Relaxed structures: Fm-3m TiC(100) on R3m MoS2(0001)

7 cells of TiC(100) on 8 of MoS2(0001), with [011] along [1-210]; the film is strained by +3.9% and +2.8% in the plane and −1.4% along its normal. The learned potential PET-MAD placed the film on the substrate, for up to three pairs of terminations. DFT then relaxed up to 6 Å on each side of the interface, with the rest of the substrate held and the rest of the film rigid, and the same atoms of each slab alone.

The interface (42 C, 32 Mo, 64 S and 42 Ti atoms), relaxed in r2SCAN+rVV10:
180
Lattice="3.1776 0 0 0 22.0148 0 0 0 50.4" pbc="T T F"
S 1.587 0.926 7.627
S 3.175 3.678 7.627
S 1.587 6.43 7.627
S 3.175 9.182 7.627
S 1.587 11.934 7.627
S 3.175 14.686 7.627
S 1.587 17.438 7.627
S 3.175 20.189 7.627
Mo 3.175 0.009 9.181
Mo 1.586 2.76 9.181
Mo 3.175 5.512 9.181
Mo 1.586 8.264 9.181
Mo 3.175 11.016 9.181
Mo 1.586 13.768 9.181
Mo 3.175 16.52 9.181
Mo 1.586 19.271 9.181
S 1.587 0.927 10.735
S 3.176 3.679 10.735
S 1.587 6.431 10.735
S 3.176 9.183 10.735
S 1.587 11.935 10.735
S 3.176 14.687 10.735
S 1.587 17.439 10.735
S 3.176 20.19 10.735
S 0 0 13.77
S 1.589 2.752 13.77
S 0 5.504 13.77
S 1.589 8.255 13.77
S 0 11.007 13.77
S 1.589 13.759 13.77
S 0 16.511 13.77
S 1.589 19.263 13.77
Mo 0 1.835 15.324
Mo 1.589 4.586 15.324
Mo 0 7.338 15.324
Mo 1.589 10.09 15.324
Mo 0 12.842 15.324
Mo 1.589 15.594 15.324
Mo 0 18.346 15.324
Mo 1.589 21.098 15.324
S 0 0 16.879
S 1.589 2.752 16.879
S 0 5.504 16.879
S 1.589 8.255 16.879
S 0 11.007 16.879
S 1.589 13.759 16.879
S 0 16.511 16.879
S 1.589 19.263 16.879
S 0 1.835 19.972
S 1.589 4.586 19.972
S 0 7.338 19.972
S 1.589 10.09 19.972
S 0 12.842 19.972
S 1.589 15.594 19.972
S 0 18.346 19.972
S 1.589 21.098 19.972
Mo 1.589 0.917 21.527
Mo 0 3.669 21.527
Mo 1.589 6.421 21.527
Mo 0 9.173 21.527
Mo 1.589 11.925 21.527
Mo 0 14.676 21.527
Mo 1.589 17.428 21.527
Mo 0 20.18 21.527
S 0 1.835 23.082
S 1.589 4.586 23.082
S 0 7.338 23.082
S 1.589 10.09 23.082
S 0 12.842 23.082
S 1.589 15.594 23.082
S 0 18.346 23.082
S 1.589 21.098 23.082
S 0.005 9.151 25.924
S 1.582 11.964 25.935
S 1.579 6.357 26.056
S 0.009 14.737 26.083
S 0.016 3.609 26.235
S 1.569 17.466 26.259
S 1.567 0.888 26.352
S 0.018 20.183 26.362
Mo 1.594 8.271 27.498
Mo 3.169 11.001 27.456
Mo 1.601 13.729 27.574
Mo 3.168 5.535 27.665
Mo 1.605 2.779 27.837
Mo 3.153 16.466 27.759
Mo 3.152 -0.002 27.921
Mo 1.61 19.23 27.893
S 0.013 9.207 29.03
S 1.574 11.845 29.039
S 1.564 6.544 29.163
S 0.024 14.534 29.19
S 0.04 3.799 29.343
S 1.546 17.308 29.367
S 1.538 0.977 29.457
S 0.044 20.142 29.467
C 2.355 2.727 32.146
C 2.373 5.869 32.136
C 2.348 9.031 32.133
C 2.373 12.2 32.132
C 2.356 15.356 32.136
C 2.366 18.492 32.148
Ti 0.82 1.174 32.199
Ti 0.739 4.309 32.196
Ti 0.786 7.457 32.206
Ti 0.779 10.616 32.21
Ti 0.748 13.776 32.2
Ti 0.816 16.923 32.194
Ti 0.726 20.058 32.197
C 2.364 21.616 32.152
C 0.766 4.315 34.246
C 0.775 7.462 34.242
C 0.774 10.615 34.241
C 0.767 13.768 34.241
C 0.783 16.913 34.246
C 0.783 1.175 34.253
Ti 2.362 2.746 34.273
Ti 2.362 5.887 34.269
Ti 2.36 9.038 34.269
Ti 2.362 12.193 34.267
Ti 2.361 15.341 34.268
Ti 2.363 18.483 34.273
C 0.763 20.052 34.254
Ti 2.361 21.621 34.276
Ti 0.776 1.179 36.39
C 2.362 2.749 36.383
Ti 0.77 4.323 36.388
C 2.361 5.893 36.379
Ti 0.774 7.468 36.386
C 2.361 9.04 36.377
Ti 0.773 10.615 36.386
C 2.361 12.189 36.377
Ti 0.771 13.761 36.385
C 2.362 15.335 36.379
Ti 0.776 16.906 36.387
C 2.362 18.478 36.384
Ti 0.769 20.05 36.39
C 2.361 21.62 36.386
C 0.774 1.177 38.523
Ti 2.361 2.753 38.516
C 0.774 4.322 38.523
Ti 2.361 5.898 38.516
C 0.774 7.467 38.523
Ti 2.361 9.043 38.516
C 0.774 10.612 38.523
Ti 2.361 12.188 38.516
C 0.774 13.757 38.523
Ti 2.361 15.333 38.516
C 0.774 16.902 38.523
Ti 2.361 18.478 38.516
C 0.774 20.047 38.523
Ti 2.361 21.623 38.516
Ti 0.773 1.181 40.637
C 2.36 2.75 40.649
Ti 0.773 4.326 40.637
C 2.36 5.895 40.649
Ti 0.773 7.471 40.637
C 2.36 9.04 40.649
Ti 0.773 10.616 40.637
C 2.36 12.185 40.649
Ti 0.773 13.761 40.637
C 2.36 15.33 40.649
Ti 0.773 16.906 40.637
C 2.36 18.475 40.649
Ti 0.773 20.051 40.637
C 2.36 21.62 40.649
Ti 2.361 2.752 42.693
Ti 2.361 5.897 42.693
Ti 2.361 9.042 42.693
Ti 2.361 12.187 42.693
Ti 2.361 15.332 42.693
Ti 2.361 18.477 42.693
Ti 2.361 21.622 42.693
C 0.773 1.178 42.783
C 0.773 4.323 42.783
C 0.773 7.468 42.783
C 0.773 10.613 42.783
C 0.773 13.758 42.783
C 0.773 16.903 42.783
C 0.773 20.048 42.783

The strained slab of Fm-3m TiC(100) alone (42 C and 42 Ti atoms), relaxed in r2SCAN+rVV10:
84
Lattice="3.1776 0 0 0 22.0148 0 0 0 24" pbc="T T F"
C 2.357 2.749 6.671
C 2.357 5.894 6.671
C 2.357 9.039 6.671
C 2.357 12.184 6.671
C 2.357 15.329 6.671
C 2.357 18.474 6.671
C 2.357 21.619 6.671
Ti 0.769 1.178 6.762
Ti 0.769 4.323 6.762
Ti 0.769 7.468 6.762
Ti 0.769 10.613 6.762
Ti 0.769 13.758 6.762
Ti 0.769 16.903 6.762
Ti 0.769 20.048 6.762
C 0.769 1.177 8.796
Ti 2.358 2.751 8.82
C 0.769 4.322 8.796
Ti 2.358 5.896 8.82
C 0.769 7.467 8.796
Ti 2.358 9.04 8.82
C 0.769 10.612 8.796
Ti 2.358 12.185 8.82
C 0.769 13.757 8.796
Ti 2.358 15.33 8.82
C 0.769 16.902 8.796
Ti 2.358 18.475 8.82
C 0.769 20.047 8.796
Ti 2.358 21.62 8.82
Ti 0.769 1.178 10.938
C 2.357 2.75 10.925
Ti 0.769 4.323 10.938
C 2.357 5.895 10.925
Ti 0.769 7.468 10.938
C 2.357 9.04 10.925
Ti 0.769 10.613 10.938
C 2.357 12.185 10.925
Ti 0.769 13.758 10.938
C 2.357 15.33 10.925
Ti 0.769 16.903 10.938
C 2.357 18.475 10.925
Ti 0.769 20.048 10.938
C 2.357 21.62 10.925
C 0.77 1.176 13.071
Ti 2.357 2.752 13.065
C 0.77 4.321 13.071
Ti 2.357 5.897 13.065
C 0.77 7.466 13.071
Ti 2.357 9.042 13.065
C 0.77 10.611 13.071
Ti 2.357 12.187 13.065
C 0.77 13.756 13.071
Ti 2.357 15.332 13.065
C 0.77 16.901 13.071
Ti 2.357 18.477 13.065
C 0.77 20.046 13.071
Ti 2.357 21.622 13.065
Ti 0.77 1.179 15.186
C 2.357 2.748 15.197
Ti 0.77 4.324 15.186
C 2.357 5.893 15.197
Ti 0.77 7.469 15.186
C 2.357 9.038 15.197
Ti 0.77 10.614 15.186
C 2.357 12.183 15.197
Ti 0.77 13.759 15.186
C 2.357 15.328 15.197
Ti 0.77 16.904 15.186
C 2.357 18.473 15.197
Ti 0.77 20.049 15.186
C 2.357 21.618 15.197
Ti 2.358 2.75 17.241
Ti 2.358 5.895 17.241
Ti 2.358 9.04 17.241
Ti 2.358 12.185 17.241
Ti 2.358 15.33 17.241
Ti 2.358 18.475 17.241
Ti 2.358 21.62 17.241
C 0.77 1.176 17.331
C 0.77 4.321 17.331
C 0.77 7.466 17.331
C 0.77 10.611 17.331
C 0.77 13.756 17.331
C 0.77 16.901 17.331
C 0.77 20.046 17.331
